Relaxed crystal structures

Au2BiP2 (Cmcm), relaxed in r2SCAN:
{"group": "Cmcm", "cell": {"a": 3.277, "b": 11.455, "c": 11.264}, "sites": [["Au", "4a", 0, 0, 0], ["Au", "4c", 0, 0.2281, 0.25], ["Bi", "4c", 0, 0.4813, 0.25], ["P", "8f", 0, 0.202, 0.0437]]}

NaB2P2 (Pmm2), relaxed in r2SCAN:
{"group": "Pmm2", "cell": {"a": 3.251, "b": 4.694, "c": 5.581}, "sites": [["Na", "1b", 0, 0.5, 0], ["B", "1a", 0, 0, 0.3347], ["P", "1a", 0, 0, 0.6673], ["B", "1c", 0.5, 0, 0.8345], ["P", "1c", 0.5, 0, 0.1713]]}

NaB2P2 (Pmm2), relaxed in PBEsol:
{"group": "Pmm2", "cell": {"a": 3.249, "b": 4.685, "c": 5.573}, "sites": [["Na", "1b", 0, 0.5, 0], ["B", "1a", 0, 0, 0.3345], ["P", "1a", 0, 0, 0.6672], ["B", "1c", 0.5, 0, 0.8344], ["P", "1c", 0.5, 0, 0.1713]]}

KB2P2 (Pmc21), relaxed in r2SCAN:
{"group": "Pmc2_1", "cell": {"a": 5.609, "b": 6.469, "c": 5.61}, "sites": [["K", "2b", 0.5, 0.1939, 0], ["B", "2a", 0, 0.1258, 0.343], ["B", "2a", 0, 0.6259, 0.3462], ["P", "2a", 0, 0.1248, 0.6769], ["P", "2a", 0, 0.6225, 0.679]]}

KCuP3 (Cmmm), relaxed in r2SCAN:
{"group": "Cmmm", "cell": {"a": 7.528, "b": 12.803, "c": 5.49}, "sites": [["K", "4f", 0.25, 0.25, 0.5], ["Cu", "4i", 0, 0.3349, 0], ["P", "4i", 0, 0.1646, 0], ["P", "8p", 0.2468, 0.0826, 0]]}

NaB2P2 (P-3m1), relaxed in r2SCAN:
{"group": "P-3m1", "cell": {"a": 3.245, "c": 7.586}, "sites": [["Na", "1a", 0, 0, 0], ["B", "2c", 0, 0, 0.3727], ["P", "2d", "1/3", "2/3", 0.2987]]}

BaBeBP2 (Pmc21), relaxed in r2SCAN:
{"group": "Pmc2_1", "cell": {"a": 5.469, "b": 6.886, "c": 5.972}, "sites": [["Ba", "2b", 0.5, 0.2057, 0], ["Be", "2a", 0, 0.1325, 0.3659], ["B", "2a", 0, 0.6178, 0.3606], ["P", "2a", 0, 0.1362, 0.7104], ["P", "2a", 0, 0.6095, 0.6809]]}
